Relaxed point defects in Zn2SiO5 (Imm2)

Each is one defect in a periodic cell, named by the atoms that it adds and removes. Nearby atoms may have rearranged, and its site needn't be the most stable one. Unless it was free, the lattice is the bulk crystal's, which may come from another functional.

One Zn vacancy (O50Si10Zn19, charge -2), loosely relaxed in r2SCAN:
79
Lattice="-3.843 -5.5627 -7.6175 -3.843 5.5627 -7.6175 7.686 0 -10.1567" pbc="T T T"
O -0.068 -0.043 -23.455
O 0.009 -1.679 -21.319
O -0.087 1.454 -21.239
O -2.662 -0.023 -20.479
Zn 1.667 1.757 -20.407
Zn 1.737 -1.76 -20.339
O -3.853 -0.049 -19.63
O -1.291 -2.235 -18.457
O 1.364 -2.201 -18.459
O 1.3 2.238 -18.49
O -1.363 2.228 -18.426
O -0.022 0.007 -18.348
Si 0.034 -1.534 -17.828
Si -0.012 1.553 -17.833
Zn 2.145 3.858 -17.81
Zn 2.228 -3.826 -17.739
O 0.062 -1.623 -16.209
O 0.006 1.639 -16.213
O 2.575 -3.332 -15.876
O 2.508 3.302 -15.943
O -4.916 -0.089 -15.599
O -2.535 -0.011 -15.529
O 2.662 0.001 -15.417
Si 3.895 -4.082 -15.265
Si 3.844 3.994 -15.327
Zn -1.665 -1.675 -15.226
Zn 1.76 -1.74 -15.204
Zn -1.751 1.71 -15.239
Zn 1.702 1.707 -15.233
O -3.851 0.02 -14.708
O 3.872 0.036 -14.579
O -1.293 -2.254 -13.389
O 1.344 2.201 -13.36
O -1.314 2.254 -13.388
O 1.353 -2.181 -13.325
O -0.026 0.006 -13.285
Zn -2.143 -3.846 -12.661
Zn 2.103 -3.848 -12.668
Si -0.01 -1.526 -12.725
Si -0.009 1.544 -12.75
Zn 2.168 3.834 -12.699
Zn -2.17 3.855 -12.692
O -0.043 -1.584 -11.112
O -0.011 1.617 -11.131
O -2.558 3.284 -10.858
O -2.527 -3.326 -10.842
O -5.077 0.01 -10.372
O -2.708 -0.015 -10.428
O 2.639 -0.016 -10.365
O 5.008 0.019 -10.287
Si -3.838 -4.057 -10.196
Zn 1.709 1.715 -10.156
Si -3.857 4.039 -10.232
Zn 1.647 -1.716 -10.109
Zn -1.745 1.677 -10.148
Zn -1.76 -1.768 -10.028
O -3.876 0.04 -9.545
O 3.813 -0.034 -9.47
O -3.932 -4.043 -8.627
O -3.836 3.935 -8.614
O 1.22 -2.281 -8.294
O -1.349 2.152 -8.293
O 1.327 2.32 -8.336
O -1.488 -1.912 -8.182
O 0.229 0.045 -8.235
Si -0.062 -1.477 -7.667
Si 0.042 1.561 -7.703
Zn -2.087 3.898 -7.662
O 0.034 1.649 -6.084
O 0.015 -1.473 -6.038
O -2.513 3.321 -5.806
O -2.397 -3.461 -5.483
O -2.658 0 -5.297
O 2.666 -0.005 -5.267
Zn -1.728 -1.765 -5.172
Zn -1.679 1.71 -5.12
O -1.316 2.197 -3.277
O -1.392 -2.139 -3.192
O 0.07 -0.012 -3.206

One Zn vacancy (O50Si10Zn19, charge -4, atomic moments summing to 1.8 μB), loosely relaxed in r2SCAN:
79
Lattice="-3.843 -5.5627 -7.6175 -3.843 5.5627 -7.6175 7.686 0 -10.1567" pbc="T T T"
O -0.047 -0.043 -23.412
O 0.028 -1.667 -21.289
O -0.079 1.441 -21.202
O -2.662 -0.023 -20.477
Zn 1.652 1.752 -20.351
Zn 1.732 -1.748 -20.293
O -3.844 -0.06 -19.629
O -1.322 -2.223 -18.472
O 1.334 -2.217 -18.455
O 1.255 2.253 -18.479
O -1.411 2.203 -18.429
O -0.031 0.005 -18.282
Si 0.003 -1.554 -17.807
Si -0.056 1.564 -17.804
Zn 2.269 -3.766 -17.682
Zn 2.121 3.816 -17.73
O 0.001 -1.743 -16.211
O -0.057 1.746 -16.205
O 2.386 -0.009 -15.928
O 2.528 3.275 -15.886
O 2.615 -3.298 -15.822
O -4.892 -0.199 -15.714
O -2.549 -0.009 -15.482
Zn -1.69 -1.714 -15.273
Zn -1.774 1.747 -15.276
Si 3.849 3.988 -15.295
Si 3.906 -4.079 -15.226
Zn 1.817 -1.61 -15.224
Zn 1.759 1.574 -15.246
O -3.882 0.033 -14.759
O 4.128 0.09 -14.477
O -1.334 -2.244 -13.425
O 1.304 -2.199 -13.381
O -1.357 2.245 -13.415
O 1.298 2.22 -13.415
O -0.08 0.008 -13.25
Si -0.032 1.559 -12.763
Zn -2.113 -3.839 -12.669
Zn 2.087 -3.815 -12.669
Si -0.036 -1.538 -12.741
Zn -2.163 3.832 -12.673
Zn 2.159 3.803 -12.705
O -0.069 1.728 -11.16
O -0.118 -1.694 -11.144
O -5.093 -3.293 -10.887
O -2.48 -3.37 -10.834
O 2.349 -0.035 -10.846
O -2.552 3.318 -10.822
O -2.709 -0.009 -10.434
O -5.075 0.019 -10.349
Si -3.814 -4.027 -10.167
Zn 1.696 -1.61 -10.154
Zn 1.801 1.597 -10.209
Zn -1.729 1.686 -10.157
Si -3.866 4.036 -10.186
O 5.213 0.04 -10.092
Zn -1.747 -1.775 -10.032
O -3.864 0.046 -9.534
O 4.052 0.033 -9.296
O -3.89 -3.945 -8.602
O -3.844 3.909 -8.572
O 1.13 -2.313 -8.382
O 1.253 2.34 -8.436
O -1.404 2.083 -8.266
O -1.54 -1.857 -8.167
O 0.252 0.035 -8.188
Si -0.083 -1.489 -7.674
Si 0.036 1.561 -7.724
Zn -2.096 3.848 -7.64
O 0.076 1.7 -6.106
O 0.034 -1.543 -6.047
O -2.487 3.342 -5.772
O -2.363 -3.499 -5.445
O 2.66 -0.019 -5.26
O -2.43 0.005 -5.172
Zn -1.714 -1.794 -5.145
Zn -1.619 1.747 -5.102
O -1.369 -2.177 -3.165
O 0.027 -0.002 -3.124

One Zn vacancy (O50Si10Zn19, charge -1, atomic moments summing to 0.9 μB), loosely relaxed in r2SCAN:
79
Lattice="-3.843 -5.5627 -7.6175 -3.843 5.5627 -7.6175 7.686 0 -10.1567" pbc="T T T"
O -0.068 -0.038 -23.453
O 0.007 -1.674 -21.298
O -0.077 1.473 -21.242
O -2.666 -0.019 -20.473
Zn 1.676 1.761 -20.397
Zn 1.752 -1.747 -20.328
O -3.855 -0.03 -19.63
O 1.376 -2.2 -18.453
O 1.298 2.246 -18.476
O -1.284 -2.234 -18.446
O -0.014 0.006 -18.369
O -1.37 2.222 -18.419
Si 0.048 -1.529 -17.838
Si -0.014 1.544 -17.841
Zn 2.082 3.885 -17.785
Zn 2.254 -3.825 -17.745
O 0.083 -1.592 -16.212
O -0.004 1.608 -16.212
O 2.605 -3.32 -15.887
O 2.507 3.301 -15.935
O -4.743 -0.386 -15.742
O -2.539 0.005 -15.45
O 2.672 0.005 -15.417
Si 3.915 -4.074 -15.265
Si 3.823 4.008 -15.296
Zn -1.551 -1.754 -15.218
Zn 1.789 -1.738 -15.203
Zn 1.709 1.698 -15.226
Zn -1.669 1.832 -15.222
O -3.824 -0.179 -14.842
O 3.876 0.036 -14.578
O -1.318 -2.226 -13.363
O 1.322 2.223 -13.366
O -1.338 2.257 -13.358
O 1.329 -2.192 -13.337
O -0.032 0.014 -13.298
Zn 2.105 -3.848 -12.674
Si -0.011 -1.512 -12.716
Si -0.014 1.547 -12.743
Zn 2.168 3.841 -12.684
Zn -2.173 3.886 -12.661
Zn -2.157 -3.843 -12.645
O -0.046 -1.568 -11.105
O -0.014 1.62 -11.128
O -5.14 -3.348 -10.884
O -2.51 -3.337 -10.82
O -2.559 3.309 -10.826
O -2.719 -0.014 -10.453
O -5.077 0.02 -10.376
O 2.636 -0.004 -10.346
O 4.995 0.044 -10.274
Si -3.886 4.059 -10.251
Si -3.832 -4.052 -10.182
Zn -1.765 1.663 -10.183
Zn 1.706 1.716 -10.165
Zn 1.651 -1.703 -10.129
Zn -1.77 -1.745 -10.023
O -3.876 0.048 -9.556
O 3.806 0.011 -9.452
O -3.893 -4.07 -8.611
O -3.896 3.969 -8.623
O 1.281 2.388 -8.359
O 1.195 -2.277 -8.313
O -1.369 2.147 -8.312
O -1.49 -1.893 -8.178
O 0.252 0.074 -8.216
Si -0.067 -1.449 -7.667
Si 0.033 1.587 -7.699
Zn -2.291 3.709 -7.634
O 0.024 1.694 -6.084
O 0.024 -1.476 -6.042
O -2.521 3.329 -5.767
O -2.361 -3.496 -5.511
O -2.653 -0.001 -5.296
O 2.665 0.01 -5.272
Zn -1.742 -1.778 -5.201
Zn -1.685 1.697 -5.089
O -1.401 -2.138 -3.216
O 0.061 0.004 -3.224

One Zn vacancy (O50Si10Zn19, charge -3, atomic moments summing to 0.9 μB), loosely relaxed in r2SCAN:
79
Lattice="-3.843 -5.5627 -7.6175 -3.843 5.5627 -7.6175 7.686 0 -10.1567" pbc="T T T"
O -0.047 -0.038 -23.457
O 0.031 -1.659 -21.311
O -0.066 1.438 -21.232
O -2.665 -0.023 -20.507
Zn 1.663 1.747 -20.367
Zn 1.738 -1.747 -20.31
O -3.839 -0.053 -19.643
O -1.313 -2.23 -18.502
O 1.329 -2.211 -18.466
O -1.383 2.225 -18.473
O 1.268 2.25 -18.491
O -0.055 0.009 -18.274
Si 0.004 -1.55 -17.811
Si -0.042 1.57 -17.813
Zn 2.118 3.839 -17.758
Zn 2.208 -3.798 -17.698
O -0.014 -1.773 -16.219
O -0.067 1.785 -16.217
O 2.352 0.001 -15.956
O 2.493 3.319 -15.9
O 2.553 -3.339 -15.832
O -4.874 -0.213 -15.746
O -2.537 -0.014 -15.452
Si 3.89 -4.076 -15.261
Zn 1.831 -1.611 -15.252
Zn 1.764 1.596 -15.278
Si 3.841 3.999 -15.318
Zn -1.672 -1.704 -15.221
Zn -1.755 1.727 -15.233
O -3.893 0.043 -14.768
O 4.082 0.056 -14.456
O -1.309 -2.256 -13.369
O 1.344 -2.176 -13.369
O 1.329 2.202 -13.405
O -1.336 2.257 -13.37
O -0.054 0.008 -13.298
Si -0.009 1.548 -12.775
Zn 2.098 -3.835 -12.713
Si -0.004 -1.525 -12.749
Zn 2.165 3.822 -12.739
Zn -2.172 3.855 -12.659
Zn -2.134 -3.847 -12.63
O -0.003 1.611 -11.151
O -0.03 -1.574 -11.129
O -5.078 -3.296 -10.881
O -2.462 -3.36 -10.787
O -2.518 3.318 -10.807
O -5.185 3.372 -10.798
O -2.695 -0.008 -10.473
O -5.062 0.014 -10.366
O 2.635 -0.016 -10.346
O 5.007 0.022 -10.252
Si -3.809 -4.042 -10.154
Zn -1.722 1.677 -10.157
Zn 1.714 1.726 -10.173
Si -3.848 4.036 -10.195
Zn 1.655 -1.73 -10.118
Zn -1.732 -1.745 -10.038
O -3.848 0.04 -9.564
O 3.804 -0.024 -9.445
O -3.942 -4.026 -8.588
O -3.855 3.926 -8.578
O 1.262 2.348 -8.377
O 1.156 -2.318 -8.33
O -1.391 2.079 -8.271
O -1.516 -1.85 -8.18
O 0.276 0.039 -8.192
Si -0.073 -1.482 -7.657
Si 0.032 1.555 -7.693
Zn -2.096 3.855 -7.652
O 0.061 1.681 -6.078
O 0.029 -1.521 -6.033
O -2.512 3.324 -5.798
O -2.405 -3.457 -5.504
O 2.662 -0.008 -5.264
Zn -1.721 -1.783 -5.14
O -2.464 0.005 -5.129
Zn -1.647 1.745 -5.086
O 0.057 -0.005 -3.15

One Si vacancy (O50Si9Zn20, charge -2), loosely relaxed in r2SCAN:
79
Lattice="-3.843 -5.5627 -7.6175 -3.843 5.5627 -7.6175 7.686 0 -10.1567" pbc="T T T"
O 0.285 0.004 -23.92
O 0.097 -1.598 -21.433
O -0.027 1.114 -21.038
Zn 1.734 -1.674 -20.369
O -2.724 0.035 -20.434
Zn 1.554 1.661 -20.307
O -3.932 -0.138 -19.668
O -1.25 -2.169 -18.475
O 1.407 -2.215 -18.483
O 1.324 2.312 -18.387
O -1.359 2.215 -18.343
O 0.093 0.024 -18.162
Si 0.099 -1.549 -17.804
Si 0.02 1.592 -17.755
Zn 2.157 3.968 -17.786
Zn 2.293 -3.787 -17.649
O 4.396 -2.623 -16.401
O 0.123 -1.767 -16.184
O 0.011 1.707 -16.126
O 3.005 -2.976 -15.998
O 2.501 3.568 -15.916
O -2.588 -0.087 -15.453
O -4.968 -0.006 -15.428
Si 3.946 4.224 -15.448
Zn -1.628 -1.823 -15.264
O 4.996 0.091 -15.319
O 2.637 0.191 -15.336
Zn 1.881 -1.623 -15.186
Zn -1.74 1.686 -15.238
Zn 1.749 1.954 -15.219
O -3.786 -0.117 -14.59
O 3.821 0.197 -14.475
O -1.275 -2.235 -13.376
O 1.388 -2.187 -13.361
O -1.343 2.192 -13.375
O 0.051 0.024 -13.261
O 1.335 2.333 -13.33
Si 0.024 1.577 -12.752
Zn -2.247 3.802 -12.76
Zn 2.281 4.006 -12.775
Zn -2.105 -3.885 -12.738
Zn 2.264 -3.821 -12.709
Si 0.044 -1.523 -12.737
O 0.007 -1.612 -11.114
O 0.009 1.631 -11.129
O -2.477 -3.467 -10.871
O -5.115 -3.32 -10.857
O -2.598 3.239 -10.917
O -5.278 3.28 -10.903
Si -3.837 -4.115 -10.257
O -2.572 -0.107 -10.338
O -4.936 0.014 -10.281
O 2.65 0.007 -10.324
O 5.021 0.137 -10.299
Si -3.924 3.952 -10.312
Zn -1.732 1.665 -10.184
Zn 1.744 1.772 -10.222
Zn -1.701 -1.88 -10.082
Zn 1.686 -1.718 -10.068
O -3.754 -0.055 -9.45
O 3.833 0.062 -9.456
O -3.867 -4.123 -8.656
O -3.876 3.887 -8.699
O -1.301 2.23 -8.354
O 1.356 2.112 -8.315
O -1.409 -2.417 -8.244
O 1.261 -2.227 -8.206
O -0.134 -0.081 -8.158
Si -0.019 1.482 -7.701
Zn -2.177 3.866 -7.673
Si -0.15 -1.639 -7.627
Zn -2.509 -4.195 -7.2
O 0.014 1.596 -6.084
O -0.191 -1.71 -5.999
O -2.506 3.283 -5.852
O 2.594 -0.076 -5.366
Zn -2.001 -1.772 -5.071
Zn -1.69 1.766 -5.081
O -0.056 -0.073 -3.245

One Si vacancy (O50Si9Zn20, charge -4), loosely relaxed in r2SCAN:
79
Lattice="-3.843 -5.5627 -7.6175 -3.843 5.5627 -7.6175 7.686 0 -10.1567" pbc="T T T"
O 0.144 -0.136 -23.834
O 0.08 -1.723 -21.415
Zn 1.513 1.58 -21.311
O -2.783 -0.04 -20.899
O -0.067 0.958 -20.605
Zn 1.674 -1.686 -20.277
O -3.791 0.142 -19.887
O -1.297 -2.146 -18.518
O 1.357 -2.31 -18.421
O 1.211 2.387 -18.382
O 0.191 -0.024 -18.205
O -1.516 2.058 -18.213
Si -0.035 1.553 -17.872
Si 0.055 -1.552 -17.809
Zn 2.092 3.906 -17.777
Zn 2.238 -3.862 -17.442
O -0.018 -1.696 -16.193
O -0.006 1.551 -16.167
O 2.474 3.404 -15.905
O 2.423 -3.279 -15.677
O -5.021 -0.047 -15.436
O -2.655 -0.009 -15.409
O 2.675 0.129 -15.419
Si 3.895 4.049 -15.425
Zn 1.748 -1.588 -15.254
Zn -1.728 1.746 -15.327
Zn -1.667 -1.685 -15.191
Zn 1.653 1.832 -15.248
O -3.854 -0.101 -14.567
O 3.857 0.091 -14.569
Zn 2.301 -3.951 -13.842
O 1.369 -2.155 -13.355
O -1.329 2.249 -13.406
O -1.304 -2.203 -13.332
O 1.348 2.296 -13.34
O 0.001 0.04 -13.244
O -5.738 2.035 -13.001
Si 0.011 1.597 -12.762
Zn 2.263 4.048 -12.788
Si 0.045 -1.516 -12.715
Zn -2.17 3.846 -12.696
Zn -2.154 -3.807 -12.634
O -0.01 -1.547 -11.093
O -0.014 1.699 -11.138
O -2.64 3.253 -10.883
O -2.485 -3.359 -10.755
O -5.12 -3.358 -10.743
O -4.96 -0.083 -10.538
O -2.586 -0.052 -10.421
O 2.597 0.02 -10.333
O 4.978 0.092 -10.318
Zn 1.734 -1.791 -10.169
Zn -1.744 1.686 -10.174
Zn 1.726 1.798 -10.206
Si -3.942 3.989 -10.215
Si -3.802 -4.05 -10.08
Zn -1.67 -1.767 -10.006
O -3.858 0.093 -9.643
O 3.793 0.045 -9.474
O -3.866 3.89 -8.607
O -3.824 -3.991 -8.468
O 0.036 0.072 -8.252
O -1.326 2.247 -8.342
O 1.332 2.299 -8.33
O 1.268 -2.172 -8.243
O -1.42 -2.105 -8.139
Si 0.011 1.595 -7.703
Si -0.051 -1.451 -7.633
Zn -2.198 3.844 -7.615
Zn -2.558 -4.318 -6.925
O 0.021 1.697 -6.082
O 0.022 -1.333 -6.017
O -2.511 3.176 -5.816
O -2.649 0.036 -5.28
O 2.565 0.025 -5.3
Zn -1.746 -1.702 -5.136
Zn -1.64 1.712 -4.978
O -1.487 -2.095 -3.178
O 0.069 -0.005 -3.051

One Si vacancy (O50Si9Zn20, charge -1, atomic moments summing to 0.8 μB), loosely relaxed in r2SCAN:
79
Lattice="-3.843 -5.5627 -7.6175 -3.843 5.5627 -7.6175 7.686 0 -10.1567" pbc="T T T"
O 0.233 0.067 -23.94
O 0.085 -1.35 -21.397
O -0.054 1.333 -21.14
O -2.698 -0.017 -20.465
Zn 1.722 -1.724 -20.324
Zn 1.643 1.688 -20.309
O -3.897 -0.126 -19.659
O -1.218 -2.22 -18.473
O 1.444 -2.247 -18.425
O -1.367 2.172 -18.385
O 1.314 2.303 -18.427
O 0.098 -0.001 -18.279
Si 0.118 -1.563 -17.803
Si 0.019 1.556 -17.795
Zn 2.163 3.958 -17.77
Zn 2.343 -3.835 -17.538
O 4.428 -2.635 -16.339
O 0.12 -1.706 -16.178
O 0.014 1.654 -16.174
O 3.082 -2.968 -15.871
O 2.526 3.56 -15.888
O -2.605 -0.1 -15.463
O -4.98 -0.02 -15.442
O 4.994 0.131 -15.366
O 2.641 0.194 -15.373
Si 3.941 4.299 -15.447
Zn -1.639 -1.821 -15.264
Zn 1.871 -1.595 -15.178
Zn -1.732 1.647 -15.239
Zn 1.736 1.938 -15.243
O -3.802 -0.118 -14.599
O 3.826 0.215 -14.513
O -1.279 -2.253 -13.38
O 1.375 -2.217 -13.367
O -1.322 2.189 -13.39
O 0.056 0 -13.274
O 1.352 2.286 -13.342
Si 0.027 1.549 -12.756
Zn -2.223 3.793 -12.758
Zn -2.122 -3.888 -12.723
Zn 2.122 -3.864 -12.669
Si 0.03 -1.538 -12.736
Zn 2.264 3.91 -12.75
O -0.007 -1.636 -11.115
O 0.009 1.617 -11.135
O -2.52 -3.436 -10.869
O -5.161 -3.337 -10.852
O -2.594 3.248 -10.912
O -2.629 -0.087 -10.315
O -4.994 0.004 -10.304
O 2.662 -0.029 -10.325
Si -3.918 3.963 -10.305
Si -3.866 -4.106 -10.245
O 5.028 0.124 -10.245
Zn -1.732 1.67 -10.176
Zn 1.746 1.729 -10.209
Zn -1.722 -1.862 -10.072
Zn 1.682 -1.745 -10.078
O -3.815 -0.004 -9.454
O 3.825 0.028 -9.43
O -3.881 3.87 -8.692
O -3.88 -4.092 -8.643
O 1.353 2.111 -8.315
O -1.311 2.213 -8.336
O -1.409 -2.423 -8.233
O 1.265 -2.27 -8.228
O -0.117 -0.096 -8.183
Si -0.016 1.463 -7.706
Zn -2.174 3.85 -7.662
Si -0.129 -1.65 -7.642
Zn -2.465 -4.155 -7.255
O 0.015 1.571 -6.087
O -0.152 -1.704 -6.014
O -2.5 3.35 -5.795
O 2.626 -0.071 -5.325
Zn -1.941 -1.687 -5.105
Zn -1.684 1.791 -5.097
O -1.425 -2.275 -3.307
O -0.068 -0.064 -3.231

One Si vacancy (O50Si9Zn20, charge -3, atomic moments summing to 0.8 μB), loosely relaxed in r2SCAN:
79
Lattice="-3.843 -5.5627 -7.6175 -3.843 5.5627 -7.6175 7.686 0 -10.1567" pbc="T T T"
O 0.092 -0.085 -23.805
O 0.045 -1.552 -21.382
Zn 1.764 1.638 -21.298
O -2.714 -0.053 -20.845
O 0.004 1.195 -20.79
Zn 1.673 -1.701 -20.265
O -3.743 0.167 -19.854
O -1.307 -2.215 -18.512
O 1.354 -2.278 -18.399
O 0.068 -0.027 -18.365
O -1.427 2.125 -18.359
O 1.276 2.271 -18.408
Si -0.026 1.532 -17.869
Si 0.021 -1.539 -17.835
Zn 2.083 3.85 -17.796
Zn 2.208 -3.887 -17.431
O -0.048 -1.588 -16.215
O -0.021 1.511 -16.195
O 2.472 3.394 -15.898
O 2.303 -3.32 -15.647
O -5.035 -0.052 -15.41
O -2.672 -0.014 -15.405
O 2.682 0.1 -15.449
Si 3.869 4.092 -15.411
Zn 1.71 -1.581 -15.269
Zn -1.736 1.729 -15.305
Zn 1.661 1.795 -15.287
Zn -1.691 -1.697 -15.193
O -3.861 -0.092 -14.551
O 3.857 0.077 -14.586
Zn 2.131 -3.919 -13.825
O 1.349 2.23 -13.372
O -1.319 2.253 -13.409
O -1.32 -2.229 -13.339
O 1.346 -2.149 -13.349
O -0.034 0.017 -13.26
O -5.766 2.058 -13.005
Si 0.002 1.564 -12.768
Zn 2.201 3.91 -12.77
Si 0.009 -1.527 -12.71
Zn -2.13 3.859 -12.684
Zn -2.161 -3.819 -12.604
O -0.03 -1.555 -11.091
O -0.005 1.673 -11.146
O -2.579 3.298 -10.856
O -5.151 -3.359 -10.732
O -2.516 -3.314 -10.743
O -4.969 -0.072 -10.528
O -2.606 -0.022 -10.381
O 2.612 -0.011 -10.346
O 4.988 0.045 -10.329
Zn 1.72 -1.795 -10.186
Zn -1.716 1.707 -10.159
Zn 1.718 1.737 -10.182
Si -3.888 4.021 -10.195
Si -3.818 -4.022 -10.062
Zn -1.674 -1.742 -9.978
O -3.869 0.113 -9.618
O 3.803 -0.011 -9.485
O -3.854 3.898 -8.587
O -3.848 -3.964 -8.449
O 1.281 -2.198 -8.272
O -1.316 2.232 -8.314
O 1.344 2.263 -8.313
O 0.039 0.047 -8.249
O -1.411 -2.131 -8.12
Si 0.02 1.566 -7.684
Si -0.031 -1.48 -7.636
Zn -2.185 3.822 -7.591
Zn -2.559 -4.32 -6.934
O 0.022 1.661 -6.062
O 0.064 -1.364 -6.019
O -2.517 3.227 -5.764
O -2.643 0.045 -5.286
O 2.631 0.037 -5.28
Zn -1.712 -1.673 -5.154
Zn -1.643 1.728 -4.979
O -1.423 -2.083 -3.181
O 0.081 0.022 -3.034

One O vacancy (O49Si10Zn20, charge +2), loosely relaxed in r2SCAN:
79
Lattice="-3.843 -5.5627 -7.6175 -3.843 5.5627 -7.6175 7.686 0 -10.1567" pbc="T T T"
O 0.054 0.094 -23.441
O 0.012 -1.523 -21.3
O -0.07 1.628 -21.191
O -2.654 -0.009 -20.528
Zn 1.716 -1.689 -20.315
Zn 1.73 1.682 -20.24
O -3.858 -0.06 -19.679
O 1.372 -2.164 -18.451
O -1.3 -2.223 -18.439
O -0.005 0.025 -18.373
O -1.353 2.243 -18.351
O 1.314 2.253 -18.435
Zn 2.154 -3.793 -17.847
Si 0.017 -1.511 -17.826
Si -0.001 1.546 -17.791
Zn 2.102 3.887 -17.784
O 0.02 -1.603 -16.206
O 0.024 1.598 -16.177
O 2.703 -3.126 -15.979
O 2.524 3.441 -15.917
O -4.98 -0.124 -15.543
O 4.977 0.14 -15.519
O -2.629 -0.056 -15.447
O 2.65 0.103 -15.394
Si 3.871 4.06 -15.295
Zn -1.698 -1.788 -15.237
Zn 1.672 -1.565 -15.182
Zn -1.687 1.662 -15.212
Zn 1.703 1.825 -15.219
Si 3.454 -4.157 -15.082
O -3.824 -0.03 -14.638
O 3.83 0.134 -14.581
O 1.304 -2.275 -13.392
O -1.331 2.155 -13.351
O 1.339 2.239 -13.353
O -1.359 -2.219 -13.343
O 0.063 -0.026 -13.313
Zn -2.109 -3.884 -12.72
Si -0.007 -1.547 -12.745
Si 0.026 1.503 -12.744
Zn -2.113 3.783 -12.71
Zn 2.154 3.841 -12.664
Zn 1.98 -3.837 -12.489
O 0.008 -1.631 -11.123
O 0.026 1.551 -11.124
O -5.167 -3.308 -10.882
O -5.179 3.27 -10.887
O -2.465 -3.476 -10.788
O -2.492 3.342 -10.822
O -5.02 0.009 -10.409
O -2.664 -0.016 -10.389
Si -3.89 -4.09 -10.29
O 2.695 -0.002 -10.31
O 5.055 0.064 -10.263
Zn -1.731 -1.723 -10.211
Zn -1.682 1.689 -10.175
Zn 1.732 1.714 -10.157
Si -3.851 3.973 -10.231
Zn 1.691 -1.675 -10.067
O -3.84 0.008 -9.537
O 3.853 0.044 -9.428
O -3.859 -4.09 -8.663
O -3.871 3.965 -8.619
O 1.249 -2.324 -8.262
O -1.428 -2.243 -8.279
O -1.34 2.142 -8.29
O 1.338 2.15 -8.282
Zn -1.957 -4.031 -8.241
O -0.022 -0.077 -8.211
Si -0.06 -1.6 -7.653
Si 0.003 1.462 -7.68
Zn -2.145 3.767 -7.688
O 0.003 1.522 -6.05
O -0.047 -1.676 -6.026
O -2.478 3.452 -5.788
O 2.66 -0.049 -5.301
Zn -1.698 1.837 -5.143
Zn -1.494 -1.214 -4.868
O -0.142 -0.067 -3.254

One O vacancy (O49Si10Zn20, charge -2), loosely relaxed in r2SCAN:
79
Lattice="-3.843 -5.5627 -7.6175 -3.843 5.5627 -7.6175 7.686 0 -10.1567" pbc="T T T"
O -0.067 -0.001 -23.355
Zn 1.817 -1.577 -20.369
O -2.641 0.001 -20.448
Zn 1.827 1.568 -20.37
O -3.839 0.004 -19.613
O 1.363 -2.2 -18.491
O 1.369 2.196 -18.493
O -1.311 -2.232 -18.418
O -0.013 -0.001 -18.369
O -1.305 2.233 -18.42
Zn 2.155 -3.829 -17.808
Si 0.037 -1.536 -17.844
Si 0.041 1.535 -17.846
Zn 2.158 3.826 -17.809
O 0.049 -1.6 -16.218
O 0.051 1.598 -16.219
O 2.532 -3.339 -15.963
O 2.529 3.338 -15.963
O -2.602 0.001 -15.461
O -4.971 0.001 -15.421
O 2.696 -0.001 -15.405
Si 3.85 -4.013 -15.254
Si 3.847 4.011 -15.254
Zn -1.659 -1.724 -15.23
Zn 1.757 -1.741 -15.22
Zn -1.656 1.725 -15.23
Zn 1.758 1.739 -15.22
O -3.778 0.003 -14.582
O 3.875 0 -14.535
O 3.765 -3.733 -13.674
O 3.761 3.729 -13.675
O -1.335 -2.226 -13.364
O 1.308 -2.209 -13.378
O -1.333 2.227 -13.364
O 1.308 2.209 -13.379
O -0.026 0 -13.255
Zn 2.137 -3.817 -12.667
Si -0.014 -1.537 -12.719
Si -0.014 1.536 -12.718
Zn 2.134 3.818 -12.666
Zn -2.126 -3.836 -12.635
Zn -2.124 3.837 -12.635
O 0.031 -1.662 -11.114
O -5.574 -0.005 -11.056
O 0.032 1.661 -11.113
O -5.144 -3.354 -10.771
O -2.448 -3.356 -10.776
O -5.136 3.348 -10.774
O -2.441 3.359 -10.774
O 5.043 -0.002 -10.384
O -2.652 0.001 -10.326
O 2.675 -0.001 -10.347
Si -3.796 -4.033 -10.191
Si -3.791 4.032 -10.19
Zn 1.702 -1.716 -10.131
Zn -1.799 -1.577 -10.121
Zn -1.797 1.577 -10.12
Zn 1.703 1.714 -10.13
O 3.874 -0.001 -9.508
O -3.802 -4.008 -8.567
O -3.798 4.006 -8.567
O -1.263 -2.256 -8.277
O -1.259 2.258 -8.277
O 1.394 -2.194 -8.25
O 0.049 0 -8.17
O 1.396 2.191 -8.248
Zn -2.097 -3.847 -7.591
Si 0.033 -1.539 -7.644
Si 0.034 1.538 -7.643
Zn -2.095 3.847 -7.588
O 0.02 -1.6 -6.019
O 0.02 1.599 -6.018
O -2.507 -3.338 -5.753
O -2.51 3.336 -5.753
O 2.676 0.001 -5.258
O -2.617 -0.001 -5.218
Zn -1.68 -1.753 -5.012
Zn -1.682 1.752 -5.012
O 0.044 -0.001 -3.143
